Relaxed structures from a DFT study of the gas-phase reaction Si(OCH3)3(CH2CH2CH3) + HOSiH2OSiH2OH → Si(OCH3)2(CH2CH2CH3)(OSiH2OSiH2OH) + CH3OH; second reactant: a molecular model of a pair of neighbouring silanols, surface modeled: silica

They can include metastable forms and fragments. Learned potentials proposed many of the starting structures.

The products' complex (6 C, 22 H, 6 O and 3 Si atoms, singlet), relaxed in ωB97X-D3(BJ):
37
pbc="F F F"
C -0.684 2.935 -0.574
H -0.835 3.545 0.332
H -1.161 1.957 -0.408
H -1.22 3.425 -1.401
C 0.804 2.788 -0.891
H 1.232 3.783 -1.1
H 0.921 2.214 -1.825
C 1.612 2.121 0.234
H 1.51 2.696 1.172
H 2.69 2.141 -0.006
Si 1.21 0.352 0.594
O -1.734 -2.119 0.562
C -0.841 -3.222 0.651
H -1.38 -4.118 0.311
H 0.048 -3.082 0.012
H -0.51 -3.388 1.692
O -0.278 0.124 1.295
C -0.626 0.771 2.514
H -0.884 1.827 2.332
H -1.503 0.261 2.94
H 0.202 0.724 3.241
O 2.361 -0.187 1.622
C 2.391 -1.524 2.093
H 2.458 -2.241 1.257
H 3.276 -1.647 2.735
H 1.49 -1.76 2.686
O 1.149 -0.598 -0.722
H -2.383 -1.946 -1.053
Si 0.742 -0.695 -2.303
H 1.777 0.005 -3.1
H 0.681 -2.134 -2.643
O -0.682 0.035 -2.585
Si -2.29 -0.331 -2.615
H -2.963 0.746 -1.845
H -2.741 -0.337 -4.025
O -2.589 -1.807 -2.005
H -1.25 -1.312 0.825

The reactants' complex (6 C, 22 H, 6 O and 3 Si atoms, singlet), relaxed in ωB97X-D3(BJ):
37
pbc="F F F"
C 3.016 3.147 2.072
H 4.035 2.75 1.931
H 2.739 2.983 3.126
H 3.052 4.235 1.899
C 2.026 2.463 1.13
H 1.023 2.904 1.263
H 2.305 2.669 0.083
C 1.946 0.943 1.34
H 2.941 0.487 1.194
H 1.658 0.713 2.381
Si 0.751 0.118 0.196
O 0.589 -1.496 0.538
C 1.702 -2.383 0.503
H 1.325 -3.414 0.573
H 2.268 -2.274 -0.437
H 2.379 -2.196 1.353
O -0.775 0.716 0.337
C -1.533 0.63 1.544
H -2.412 1.283 1.441
H -1.873 -0.402 1.716
H -0.939 0.972 2.407
O 1.263 0.336 -1.328
C 0.638 -0.224 -2.48
H 1.349 -0.166 -3.317
H -0.275 0.333 -2.741
H 0.368 -1.281 -2.317
O -1.922 -2.622 0.222
H -1.034 -2.247 0.375
Si -2.377 -2.838 -1.333
H -1.281 -3.464 -2.119
H -3.578 -3.703 -1.299
O -2.729 -1.434 -2.095
Si -3.537 -0.034 -1.823
H -4.274 -0.177 -0.537
H -4.464 0.21 -2.948
O -2.522 1.246 -1.777
H -1.851 1.217 -1.071
